Relaxed structures: Fd-3m ScNi2(100) on Fm-3m TiN(100)

2 cells of ScNi2(100) on 5 of TiN(100), with [010] along [01-3]; the film is strained by −2.1% and −2.1% in the plane and +2.3% along its normal. The learned potential PET-MAD placed the film on the substrate, for up to three pairs of terminations. DFT then relaxed up to 6 Å on each side of the interface, with the rest of the substrate held and the rest of the film rigid, and the same atoms of each slab alone.

The interface (30 N, 28 Ni, 14 Sc and 30 Ti atoms), relaxed in r2SCAN+rVV10:
102
Lattice="2.9929 5.9858 0 -5.9858 2.9929 0 0 0 38.4" pbc="T T F"
N -5.984 2.993 7.322
N -2.991 2.993 7.322
N 0.001 2.993 7.322
N -2.991 5.985 7.322
N 0.001 5.985 7.322
Ti -1.496 1.494 7.504
Ti -4.489 4.487 7.504
Ti -1.496 4.487 7.504
Ti 1.497 4.487 7.504
Ti -1.496 7.48 7.504
N -1.497 1.495 9.485
Ti -2.995 2.991 9.505
Ti -0.002 2.991 9.505
N -4.49 4.488 9.485
N -1.497 4.488 9.485
N 1.496 4.488 9.485
Ti -2.995 5.984 9.505
Ti -0.002 5.984 9.505
Ti 2.991 5.984 9.505
N -1.497 7.481 9.485
Ti -1.499 1.496 11.585
N -2.993 2.992 11.615
N 0 2.992 11.615
Ti -4.492 4.489 11.585
Ti -1.499 4.489 11.585
Ti 1.494 4.489 11.585
N -2.993 5.984 11.615
N 0 5.985 11.615
N 2.992 5.984 11.615
Ti -1.499 7.482 11.585
N -1.499 1.495 13.702
Ti -5.975 3 13.72
Ti -2.99 2.993 13.713
Ti -0.007 2.986 13.72
N -4.489 4.489 13.681
N -1.496 4.489 13.701
N 1.496 4.49 13.7
Ti -3.002 5.981 13.713
Ti 0.002 5.986 13.722
N -1.497 7.477 13.701
Ti -1.508 1.5 15.83
N -2.989 2.99 15.847
N 0.002 2.987 15.84
Ti -4.478 4.476 15.776
Ti -1.501 4.482 15.811
Ti 1.491 4.494 15.812
N -2.991 5.989 15.835
N 2.988 5.985 15.833
Ti -1.486 7.487 15.811
N -0.003 5.985 15.851
Ti 0.011 0.025 17.856
Ti -2.989 3.014 17.948
Ti 0.052 2.953 17.875
N -4.483 4.5 17.899
N -1.487 4.496 17.897
N 1.482 4.484 17.874
Ti -3.016 5.978 17.864
Ti -0.038 5.98 17.894
N -1.513 7.479 17.92
N -1.483 1.474 18.039
Ni -2.033 7.731 19.75
Ni -1.168 4.219 19.755
Ni 1.342 4.574 19.757
Sc -1.481 1.368 20.316
Ni -3.246 3.188 20.35
Sc -3.097 5.667 20.929
Ni 0.305 3.16 21.514
Ni -0.264 5.466 21.548
Ni -5.033 3.822 21.638
Ni -1.137 7.65 21.877
Sc 2.202 5.102 22.373
Sc -2.139 3.417 22.565
Ni -4.149 5.371 23.328
Ni -0.395 1.662 23.376
Ni -1.851 6.023 23.38
Ni 0.373 6.827 23.45
Sc -4.523 2.743 24.243
Sc 0.06 4.255 24.247
Ni -2.647 4.592 25.119
Ni 1.898 6.114 25.132
Ni -3.363 6.847 25.094
Ni -1.868 2.364 25.152
Sc 0.748 1.988 25.982
Sc -0.749 6.477 25.982
Ni -3.373 3.108 26.87
Ni -1.118 3.859 26.868
Ni 1.116 4.604 26.87
Ni -2.614 8.349 26.868
Sc -1.496 1.24 27.691
Sc -2.993 5.73 27.691
Ni 0.373 3.112 28.641
Ni -4.863 3.857 28.639
Ni -0.374 5.353 28.639
Ni -1.124 7.602 28.641
Sc -2.244 3.486 29.369
Sc 2.246 4.982 29.369
Ni -0.415 1.6 30.312
Ni -4.076 5.368 30.309
Ni -1.911 6.089 30.312
Ni 0.413 6.864 30.309
Sc -4.487 2.735 31.143
Sc 0.002 4.231 31.143

The strained slab of Fd-3m ScNi2(100) alone (28 Ni and 14 Sc atoms), relaxed in r2SCAN+rVV10:
42
Lattice="2.9929 5.9858 0 -5.9858 2.9929 0 0 0 25.6" pbc="T T F"
Ni -3.343 3.112 7.253
Ni -1.132 3.849 7.25
Ni 1.146 4.608 7.253
Ni -2.628 8.338 7.25
Sc -1.491 1.235 7.77
Sc -2.988 5.724 7.77
Ni 0.378 3.109 8.873
Ni -4.857 3.85 8.873
Ni -0.368 5.347 8.873
Ni -1.118 7.599 8.873
Sc -2.239 3.48 9.65
Sc 2.25 4.977 9.65
Ni -0.363 1.611 10.567
Ni -4.116 5.348 10.566
Ni -1.859 6.101 10.567
Ni 0.373 6.845 10.566
Sc -4.484 2.732 11.454
Sc 0.006 4.228 11.454
Ni -1.865 2.356 12.304
Ni -2.614 4.604 12.304
Ni 1.875 6.1 12.304
Ni -3.362 6.845 12.304
Sc 0.753 1.984 13.166
Sc -0.743 6.473 13.166
Ni -3.367 3.104 14.054
Ni -1.112 3.855 14.052
Ni 1.122 4.6 14.054
Ni -2.609 8.345 14.052
Sc -1.491 1.236 14.876
Sc -2.987 5.726 14.876
Ni 0.379 3.108 15.825
Ni -4.858 3.853 15.823
Ni -0.368 5.349 15.823
Ni -1.118 7.598 15.825
Sc -2.238 3.482 16.554
Sc 2.252 4.978 16.554
Ni -0.409 1.596 17.496
Ni -4.071 5.364 17.494
Ni -1.906 6.085 17.496
Ni 0.419 6.86 17.494
Sc -4.482 2.731 18.328
Sc 0.008 4.227 18.328

The interface (30 N, 28 Ni, 14 Sc and 30 Ti atoms), relaxed in r2SCAN+rVV10:
102
Lattice="2.9929 5.9858 0 -5.9858 2.9929 0 0 0 38.4" pbc="T T F"
N -5.984 2.993 7.21
N -2.991 2.993 7.21
N 0.001 2.993 7.21
N -2.991 5.985 7.21
N 0.001 5.985 7.21
Ti -1.496 1.494 7.393
Ti -4.489 4.487 7.393
Ti -1.496 4.487 7.393
Ti 1.497 4.487 7.393
Ti -1.496 7.48 7.393
N -1.497 1.495 9.373
Ti -2.995 2.991 9.393
Ti -0.002 2.991 9.393
N -4.49 4.488 9.373
N -1.497 4.488 9.373
N 1.496 4.488 9.373
Ti -2.995 5.984 9.393
Ti -0.002 5.984 9.393
Ti 2.991 5.984 9.393
N -1.497 7.481 9.373
Ti -1.499 1.496 11.473
N -2.993 2.992 11.503
N 0 2.992 11.503
Ti -4.492 4.489 11.473
Ti -1.499 4.489 11.473
Ti 1.494 4.489 11.473
N -2.993 5.984 11.503
N 0 5.985 11.503
N 2.992 5.984 11.503
Ti -1.499 7.482 11.473
Ti -0.01 0.004 13.603
N -1.497 1.498 13.59
Ti -2.985 2.989 13.611
Ti -0.002 2.999 13.614
N -4.492 4.486 13.586
N -1.504 4.488 13.586
N 1.495 4.49 13.569
Ti -2.999 5.988 13.604
Ti -0.001 5.975 13.615
N -1.497 7.484 13.584
Ti -1.496 1.5 15.73
N -2.991 2.997 15.721
N -0.009 2.992 15.748
Ti -4.504 4.482 15.697
Ti -1.497 4.486 15.723
Ti 1.484 4.49 15.661
N -2.996 5.984 15.696
N -0.002 5.987 15.722
N 2.986 5.985 15.709
Ti -1.482 7.482 15.69
Ti 0.022 5.942 17.746
Ti -3.074 6.051 17.692
N -1.506 7.479 17.743
Ti -3.011 8.935 17.727
Ti -2.964 2.984 17.757
Ti 0.033 3.022 17.814
N -4.499 4.501 17.756
N 1.492 4.489 17.815
N -1.483 1.483 17.909
N -1.515 4.519 17.892
Ni -4.52 4.109 19.559
Ni -1.226 7.512 19.569
Sc -1.911 4.945 20.01
Sc -1.374 1.306 20.146
Ni -3.107 2.985 21.191
Ni 1.276 4.736 21.207
Ni -2.46 8.514 21.228
Ni -0.677 3.554 21.353
Sc -4.765 5.01 21.939
Sc -0.529 6.494 22.131
Ni -2.304 4.572 22.907
Ni -3.096 6.882 22.893
Ni -1.681 2.301 23.023
Ni 2.09 6.107 22.977
Sc -4.272 2.769 23.82
Sc 0.284 4.185 23.813
Ni -0.128 1.597 24.692
Ni -3.85 5.335 24.65
Ni -1.617 6.085 24.675
Ni 0.623 6.823 24.738
Sc -1.996 3.458 25.565
Sc -3.492 7.947 25.565
Ni 0.622 3.088 26.425
Ni -4.614 3.828 26.423
Ni -0.124 5.325 26.423
Ni -0.875 7.578 26.425
Sc -1.265 1.208 27.285
Sc -2.761 5.698 27.285
Ni -3.111 3.088 28.175
Ni -0.87 3.835 28.181
Ni 1.378 4.585 28.175
Ni -2.366 8.324 28.181
Sc 0.946 1.945 28.989
Sc -0.551 6.434 28.989
Ni -1.62 2.313 29.879
Ni -2.381 4.599 29.88
Ni 2.108 6.096 29.88
Ni -3.117 6.802 29.879
Sc -4.344 2.677 30.802
Sc 0.146 4.173 30.802
Ni -4.211 5.213 31.248
Ni 0.279 6.71 31.248

The strained slab of Fd-3m ScNi2(100) alone (28 Ni and 14 Sc atoms), relaxed in r2SCAN+rVV10:
42
Lattice="2.9929 5.9858 0 -5.9858 2.9929 0 0 0 25.6" pbc="T T F"
Ni -4.665 3.961 7.035
Ni -0.844 7.465 7.035
Sc -1.259 1.227 7.553
Sc -2.752 5.709 7.554
Ni -3.11 3.101 8.527
Ni -0.832 3.861 8.547
Ni 1.308 4.573 8.548
Ni -2.4 8.325 8.527
Sc -4.996 4.952 9.391
Sc -0.515 6.474 9.391
Ni -1.619 2.351 10.212
Ni -2.367 4.594 10.213
Ni 2.096 6.082 10.212
Ni -3.142 6.831 10.212
Sc -4.253 2.719 11.143
Sc 0.237 4.216 11.133
Ni -0.14 1.59 11.974
Ni -3.872 5.334 11.969
Ni -1.641 6.091 11.974
Ni 0.613 6.842 11.969
Sc -2.008 3.467 12.851
Sc 2.481 4.963 12.851
Ni 0.609 3.098 13.711
Ni -4.626 3.837 13.709
Ni -0.137 5.334 13.709
Ni -0.887 7.587 13.711
Sc -1.277 1.217 14.571
Sc -2.774 5.707 14.571
Ni -3.123 3.097 15.461
Ni -0.882 3.844 15.466
Ni 1.366 4.594 15.461
Ni -2.378 8.334 15.466
Sc 0.933 1.954 16.275
Sc -0.563 6.444 16.275
Ni -1.633 2.322 17.165
Ni -2.393 4.608 17.166
Ni 2.096 6.105 17.166
Ni -3.129 6.811 17.165
Sc -4.356 2.686 18.088
Sc 0.134 4.183 18.088
Ni -4.223 5.223 18.534
Ni 0.266 6.719 18.534

The interface (30 N, 28 Ni, 14 Sc and 30 Ti atoms), relaxed in r2SCAN+rVV10:
102
Lattice="2.9929 5.9858 0 -5.9858 2.9929 0 0 0 38.4" pbc="T T F"
N -5.984 2.993 7.432
N -2.991 2.993 7.432
N 0.001 2.993 7.432
N -2.991 5.985 7.432
N 0.001 5.985 7.432
Ti -1.496 1.494 7.614
Ti -4.489 4.487 7.614
Ti -1.496 4.487 7.614
Ti 1.497 4.487 7.614
Ti -1.496 7.48 7.614
N -1.497 1.495 9.595
Ti -2.995 2.991 9.615
Ti -0.002 2.991 9.615
N -4.49 4.488 9.595
N -1.497 4.488 9.595
N 1.496 4.488 9.595
Ti -2.995 5.984 9.615
Ti -0.002 5.984 9.615
Ti 2.991 5.984 9.615
N -1.497 7.481 9.595
Ti -1.499 1.496 11.695
N -2.993 2.992 11.725
N 0 2.992 11.725
Ti -4.492 4.489 11.695
Ti -1.499 4.489 11.695
Ti 1.494 4.489 11.695
N -2.993 5.984 11.725
N 0 5.985 11.725
N 2.992 5.984 11.725
Ti -1.499 7.482 11.695
N -1.501 1.494 13.801
Ti -2.997 2.995 13.834
Ti -0.001 2.993 13.837
N -4.491 4.487 13.808
N -1.498 4.492 13.808
N 1.498 4.491 13.801
Ti -2.992 5.984 13.834
Ti 0 5.99 13.832
Ti 2.989 5.981 13.832
N -1.498 7.482 13.812
Ti -1.508 1.483 15.937
N -2.998 2.994 15.918
N -0.001 2.993 15.922
Ti -4.508 4.489 15.905
Ti -1.48 4.49 15.905
Ti 1.505 4.504 15.937
N -2.991 5.985 15.918
N -0.002 0 15.961
N -0.001 5.986 15.961
Ti -1.498 7.483 15.951
Ti -3.043 3.038 17.924
Ti 0 2.993 17.911
Ti -2.945 5.944 17.924
N -1.491 1.518 18.029
N 1.488 4.469 18.029
Ti -5.963 3.001 18.055
N -4.479 4.496 18.075
N -1.51 4.484 18.074
Ti -0.027 5.98 18.056
N -1.498 7.484 18.138
Ni -4.306 4.448 20.035
Ni -1.678 4.544 20.032
Sc -1.623 1.904 20.111
Sc 1.616 4.092 20.113
Sc -1.5 7.484 20.478
Ni -0.206 0.256 20.919
Ni 0.201 5.742 20.923
Sc -0.007 3.003 22.07
Ni -2.625 3.393 22.223
Ni -3.374 5.602 22.232
Ni -1.814 1.139 22.608
Ni 1.805 4.867 22.61
Sc -5.084 3.46 23.193
Sc -0.911 5.537 23.198
Ni -3.346 1.918 24.236
Ni -2.65 7.081 24.237
Ni -1.16 2.701 24.265
Ni 1.148 3.309 24.266
Sc -3 4.501 25.058
Sc 1.492 5.998 25.056
Ni 0.369 1.882 25.96
Ni -4.869 2.63 25.959
Ni -0.379 4.127 25.959
Ni -1.128 6.372 25.96
Sc -2.251 2.257 26.84
Sc -3.747 6.747 26.84
Ni -0.372 0.388 27.688
Ni -4.128 4.125 27.687
Ni -1.868 4.878 27.688
Ni 0.361 5.621 27.687
Sc -0.004 3.005 28.603
Sc -1.501 7.495 28.603
Ni -1.874 1.13 29.375
Ni -2.625 3.382 29.375
Ni 1.865 4.878 29.375
Ni -3.37 5.619 29.375
Sc -5.243 3.753 30.453
Sc -0.754 5.25 30.453
Ni -3.393 1.875 31.001
Ni -1.094 2.641 30.995
Ni 1.097 3.372 31.001
Ni -2.59 7.13 30.995

The strained slab of Fd-3m ScNi2(100) alone (28 Ni and 14 Sc atoms), relaxed in r2SCAN+rVV10:
42
Lattice="2.9929 5.9858 0 -5.9858 2.9929 0 0 0 25.6" pbc="T T F"
Sc -2.252 2.271 7.258
Sc -3.748 6.76 7.258
Ni -0.337 0.415 8.089
Ni -4.168 4.127 8.09
Ni -1.833 4.904 8.089
Ni 0.321 5.623 8.09
Sc -0.007 3.019 9.04
Sc -1.504 7.509 9.04
Ni -1.879 1.151 9.761
Ni -2.626 3.391 9.761
Ni 1.863 4.887 9.761
Ni -3.375 5.64 9.761
Sc -5.246 3.767 10.703
Sc -0.756 5.264 10.703
Ni -3.368 1.899 11.545
Ni -1.138 2.643 11.545
Ni 1.122 3.396 11.545
Ni -2.634 7.132 11.545
Sc -3.001 4.516 12.421
Sc 1.488 6.013 12.421
Ni 0.366 1.897 13.285
Ni -4.871 2.645 13.283
Ni -0.382 4.141 13.283
Ni -1.13 6.386 13.285
Sc -2.253 2.272 14.165
Sc -3.75 6.761 14.165
Ni -0.374 0.403 15.013
Ni -4.13 4.139 15.011
Ni -1.871 4.892 15.013
Ni 0.359 5.636 15.011
Sc -0.007 3.02 15.928
Sc -1.503 7.509 15.928
Ni -1.876 1.145 16.7
Ni -2.627 3.397 16.699
Ni 1.862 4.893 16.699
Ni -3.373 5.634 16.7
Sc -5.245 3.768 17.778
Sc -0.756 5.264 17.778
Ni -3.395 1.89 18.326
Ni -1.096 2.656 18.32
Ni 1.094 3.386 18.326
Ni -2.592 7.145 18.32
